Relaxed surfaces of CuIn8O8 (Fm-3m)

Miller indices refer to the conventional cell with roughly a = 10.2 Å. A slab's termination, or an adsorbate's site, needn't be the most stable one. Unless it was free, the lattice is the bulk crystal's, which may come from another functional.

A (111) slab (2 Cu, 16 In and 16 O atoms), relaxed in r2SCAN:
34
Lattice="7.2556 0 0 -3.6278 6.2835 0 0 0 24.6024" pbc="T T F"
O 3.628 0.05 7.244
O 1.857 3.117 7.244
O 5.399 3.117 7.244
In 3.628 2.095 7.641
In 0 2.219 7.949
In -1.706 5.174 7.949
In 1.706 5.174 7.949
O 0 4.189 8.965
Cu 0 0 9.346
O 3.628 2.095 9.801
In 1.891 1.092 10.795
In 5.365 1.092 10.795
In 3.628 4.1 10.795
In 0 4.189 11.011
O -1.721 3.196 11.524
O 1.721 3.196 11.524
O 0 6.176 11.524
O 1.721 0.993 13.079
O 5.535 0.993 13.079
O 3.628 4.297 13.079
In 0 0 13.591
In 3.628 0.089 13.807
In 1.891 3.097 13.807
In 5.365 3.097 13.807
O 3.628 2.095 14.801
Cu 0 4.189 15.257
O 0 0 15.637
In 0 1.97 16.653
In -1.922 5.299 16.653
In 1.922 5.299 16.653
In 3.628 2.095 16.961
O 1.857 1.072 17.359
O 5.399 1.072 17.359
O 3.628 4.139 17.359

A (331) slab (5 Cu, 40 In and 40 O atoms), relaxed in r2SCAN:
85
Lattice="7.2556 0 0 3.6278 15.8132 0 0 0 27.6672" pbc="T T F"
O 7.256 6.941 7.241
In 1.642 5.557 7.466
In 5.613 5.557 7.466
O 7.256 4.237 7.864
O 5.46 9.614 8.418
O 9.052 9.614 8.418
In 7.256 8.579 8.452
In 3.628 8.454 8.739
Cu 3.628 5.884 9.184
In 7.256 3.231 9.641
O 3.628 12.435 9.557
In 3.628 3.362 9.886
In 5.322 11.16 9.881
In 9.189 11.16 9.881
O 1.771 2.293 10.026
O 5.484 2.293 10.026
O 7.256 7.628 10.387
O 3.628 9.853 10.442
In 3.628 14.159 10.708
O 5.399 15.171 10.683
O 9.112 15.171 10.683
In 1.707 6.231 10.907
In 5.549 6.231 10.907
In 7.256 14.187 11.049
O 7.256 4.844 11.086
Cu 7.256 11.63 11.547
In 1.831 1.198 11.909
In 5.424 1.198 11.909
O 3.628 2.587 11.942
In 7.256 9.06 12.052
In 3.628 9.024 12.306
O 1.898 7.932 12.385
O 5.358 7.932 12.385
O 7.256 15.788 12.534
O 3.628 13.403 12.727
O 1.931 5.291 12.999
O 5.324 5.291 12.999
In 7.256 4.168 13.246
In 3.628 4.138 13.25
In 5.355 12.152 13.256
In 9.157 12.152 13.256
O 3.628 10.727 13.449
Cu 7.256 1.665 13.834
O 7.256 8.415 14.218
In 1.727 6.99 14.411
In 5.529 6.99 14.411
In 3.628 14.974 14.421
In 7.256 15.005 14.417
O 5.559 13.851 14.669
O 8.952 13.851 14.669
O 7.256 5.739 14.94
O 3.628 3.354 15.133
O 5.525 11.211 15.282
O 8.986 11.211 15.282
In 7.256 10.118 15.361
In 3.628 10.082 15.615
O 3.628 0.742 15.725
In 1.831 2.131 15.759
In 5.424 2.131 15.759
Cu 3.628 7.512 16.12
In 3.628 4.955 16.618
O 3.628 14.298 16.581
In 5.335 12.912 16.76
In 9.176 12.912 16.76
O 1.771 3.971 16.984
O 5.485 3.971 16.984
In 7.256 4.984 16.96
O 7.256 9.289 17.225
O 3.628 11.514 17.281
O 1.771 1.037 17.641
O 5.484 1.037 17.641
In 5.561 7.983 17.786
In 8.95 7.983 17.786
In 7.256 15.78 17.782
In 7.256 0.098 18.026
O 7.256 6.707 18.11
Cu 7.256 13.258 18.483
In 7.256 10.689 18.928
O 5.424 9.529 19.249
O 9.087 9.529 19.249
In 3.628 10.563 19.215
O 3.628 14.906 19.804
In 5.27 13.585 20.201
In 9.241 13.585 20.201
O 3.628 12.201 20.426
